Relaxed structures from a DFT study of the aqueous cleavage of the In-N bond of In(OH)2(H2O)-NHIn(OH)2(H2O) (a cluster model of InN) by water; 3 further explicit waters, hydrolysis

They can include metastable forms and fragments. Learned potentials proposed many of the starting structures.

The reactants' complex (17 H, 2 In, 1 N and 10 O atoms, singlet), relaxed in B3LYP-D4 in a continuum of water:
30
pbc="F F F"
O -1.393 1.774 0.612
In -0.229 0.782 2.07
O 0.226 1.673 3.883
O -1.843 -0.521 2.661
N 0.772 -0.93 1.144
In -0.236 -1.603 -0.659
O -0.48 -3.513 -1.405
O -2.039 -2.106 0.682
O 1.169 -0.82 -2.078
O 2.315 1.37 -1.148
O 1.537 2.109 1.275
O -1.596 0.03 -1.246
O -0.383 0.67 -3.622
H -0.936 2.567 0.294
H -0.334 1.279 4.568
H -2.65 -0.021 2.85
H -1.998 -3.017 1.013
H 1.746 -0.705 0.926
H 0.147 -3.648 -2.131
H -2.035 -1.489 1.515
H 0.8 -1.702 1.817
H 1.776 -1.499 -2.407
H 2.113 2.051 -1.806
H 1.899 0.526 -1.504
H 2.324 2.056 1.839
H 1.835 1.829 0.358
H -1.535 0.785 -0.542
H -1.29 0.41 -2.108
H 0.001 1.558 -3.676
H 0.314 0.108 -3.175

The products' complex (17 H, 2 In, 1 N and 10 O atoms, singlet), relaxed in B3LYP-D4 in a continuum of water:
30
pbc="F F F"
O -1.192 1.935 0.334
In 0.427 0.974 1.566
O 1.884 1.667 0.265
O 2.201 -0.216 2.468
N -0.587 -0.987 1.433
In -0.018 -0.331 -2.324
O -1.54 -1.278 -1.243
O 1.813 -0.557 -1.382
O -0.445 1.714 -2.146
O 0.068 1.89 3.373
O -3.312 0.272 0.005
O -0.109 -1.083 -4.244
O 2.393 -2.134 0.642
H 0.691 -0.83 -4.729
H 1.499 2.351 -0.305
H 2.371 -0.989 1.849
H 1.993 -0.607 3.332
H 0.039 -1.745 1.715
H -0.925 -1.191 0.47
H 1.943 0.269 -0.854
H -1.399 -1.01 2.057
H -1.153 1.966 -2.758
H -0.657 2.526 3.275
H -1.775 -2.138 -1.62
H -2.748 -0.345 -0.544
H -3.958 0.649 -0.609
H -2.032 1.402 0.328
H -0.904 1.921 -0.644
H 2.159 -1.595 -0.181
H 3.274 -2.499 0.469
